Relaxed surfaces of AsP4In5 (I-4)

Miller indices refer to the conventional cell with roughly a = 9.4 Å, c = 5.9 Å. A slab's termination, or an adsorbate's site, needn't be the most stable one. Unless it was free, the lattice is the bulk crystal's, which may come from another functional.

A (210) slab (5 As, 25 In and 20 P atoms), relaxed in r2SCAN+rVV10:
50
Lattice="5.9246 0 0 0 20.9421 0 0 0 22.7967" pbc="T T F"
As 2.874 6.287 6.897
P 2.89 2.108 6.999
P 2.899 10.485 7.017
P 2.915 14.662 6.984
P 2.884 18.812 6.984
In 4.179 4.165 7.64
In 4.169 8.412 7.646
In 4.149 16.749 7.65
In 4.086 20.927 7.605
In 4.13 12.572 7.664
In 1.651 2.143 9.247
In 1.602 6.291 9.235
In 1.616 10.472 9.24
In 1.582 14.652 9.178
In 1.651 18.798 9.235
As 0.134 -0.001 9.292
P 0.132 4.198 9.323
P 0.13 8.387 9.318
P 0.13 12.552 9.293
P 0.129 16.748 9.304
In 4.52 0.005 11.424
P 3.048 2.109 11.419
In 4.559 4.188 11.398
P 3.048 6.268 11.378
In 4.52 8.372 11.373
P 3.052 10.476 11.391
In 4.592 12.533 11.392
As 3.034 14.659 11.398
In 4.592 16.786 11.405
P 3.052 18.843 11.406
P 0.132 4.179 13.474
In 1.651 6.234 13.55
As 0.134 8.378 13.505
P 0.129 12.571 13.493
P 0.13 16.766 13.503
P 0.13 20.932 13.478
In 1.602 2.086 13.562
In 1.651 10.521 13.562
In 1.582 14.667 13.619
In 1.616 18.847 13.557
In 4.149 12.57 15.147
In 4.13 16.747 15.132
In 4.179 4.212 15.157
In 4.086 8.392 15.192
In 4.169 20.907 15.151
P 2.89 6.269 15.797
P 2.884 10.507 15.813
P 2.915 14.656 15.812
P 2.899 18.834 15.779
As 2.874 2.09 15.9

A (132) slab (5 As, 25 In and 20 P atoms), relaxed in r2SCAN+rVV10 with the first 10 atoms held:
50
Lattice="7.2548 0 0 -2.4165 17.1004 0 0 0 22.8157" pbc="T T F"
P 6.037 3.432 11.405
In 1.184 4.284 11.359
P 1.199 6.835 11.419
In 3.621 7.639 11.402
As 3.629 10.261 11.409
In -1.156 11.137 11.42
P -1.197 13.685 11.399
In 1.211 14.536 11.409
P 1.221 17.089 11.414
In 6.027 0.881 11.457
As 1.06 6.958 6.922
P 3.47 0.091 7.007
P 5.893 3.526 7.01
P 3.531 10.352 6.995
P -1.321 13.749 7.02
In 5.683 1.101 7.614
In 0.881 4.466 7.64
In 3.349 7.937 7.667
In -1.517 11.333 7.675
In 0.882 14.773 7.673
In 4.863 4.259 9.245
In 2.431 11.106 9.188
In 4.861 14.457 9.24
In 2.496 0.852 9.258
P 2.45 3.409 9.309
P 4.878 6.816 9.333
In 0.037 7.679 9.272
P 0.034 10.239 9.332
P 2.433 13.658 9.323
As -2.393 17.08 9.323
As 2.449 3.398 13.492
P 4.868 6.828 13.492
P 0.032 10.244 13.503
P 2.447 13.664 13.481
In 4.865 14.508 13.546
P -2.396 17.071 13.504
In 2.448 0.774 13.571
In 4.919 4.277 13.577
In 0.024 7.686 13.564
In 2.432 11.11 13.629
In 3.294 7.917 15.138
In 5.736 1.092 15.157
In 0.86 4.534 15.198
In -1.542 11.302 15.165
In 0.931 14.77 15.164
P 3.522 0.09 15.801
P 5.91 3.513 15.817
P 1.066 6.963 15.797
P 3.498 10.325 15.827
As -1.364 13.79 15.896

A (110) slab (4 As, 20 In and 16 P atoms), relaxed in r2SCAN+rVV10:
40
Lattice="5.9246 0 0 0 13.2449 0 0 0 27.5849" pbc="T T F"
In 4.755 9.692 7.172
As 0.732 12.493 7.466
P 5.807 3.859 8.288
In 1.181 1.686 8.447
P 2.462 11.114 8.357
In 4.475 12.517 9.285
In 1.063 5.753 9.476
P 5.839 8.036 9.512
P 3.119 1.322 10.004
In 1.433 9.95 10.413
In 4.507 3.382 10.464
P 2.988 5.348 11.082
P 5.889 11.853 11.299
In 4.432 7.423 11.57
In 1.49 0.584 11.887
P 0.072 2.655 12.448
P 2.96 9.335 12.369
In 1.597 4.591 13.127
In 4.439 11.227 13.257
As 5.91 6.619 13.61
As 2.948 0.003 13.975
In 1.476 8.64 14.327
In 4.56 2.032 14.458
P 3.034 3.968 15.137
P 5.922 10.532 15.216
In 4.452 6.039 15.698
In 1.469 12.444 16.015
P 2.927 8.014 16.286
P 0.025 1.274 16.503
In 1.545 3.241 17.121
In 4.395 9.918 17.172
P 0.157 5.3 17.581
In 4.026 0.869 18.109
P 2.877 11.831 18.073
In 1.513 7.351 18.3
In 4.144 4.937 19.137
P 5.425 8.753 19.228
P 2.844 2.764 19.297
As 3.694 7.375 20.119
In 1.792 10.175 20.413

A (101) slab (3 As, 15 In and 12 P atoms), relaxed in r2SCAN+rVV10 with the first 12 atoms held:
30
Lattice="7.2548 0 0 1.2096 7.1533 0 0 0 29.0941" pbc="T T F"
In 1.261 5.944 11.91
As 6.045 5.109 12.177
In 6.037 2.605 12.952
P 3.616 1.831 13.17
In 4.81 6.563 13.975
P 2.408 5.734 14.18
In 2.399 3.28 14.878
P 7.263 2.439 15.18
In 8.463 7.152 15.932
P 6.055 6.342 16.191
In 6.097 3.899 16.917
As 3.626 3.064 17.184
As 1.322 0.315 7.515
P 6.173 4.21 7.897
In 1.126 5.362 8.383
In 6.858 1.952 8.756
P 3.234 0.564 8.901
In 4.844 5.348 9.801
P 2.507 4.389 10.274
In 2.416 1.892 10.908
P 7.196 1.236 11.203
In 3.715 0.565 17.972
P 2.45 6.969 18.168
In 2.389 4.577 19.003
P 7.237 3.675 19.206
In 7.438 1.227 20.028
P 4.91 0.406 20.346
In 5.609 5.058 20.53
In 2.881 1.881 21.128
P 3.371 4.392 21.386
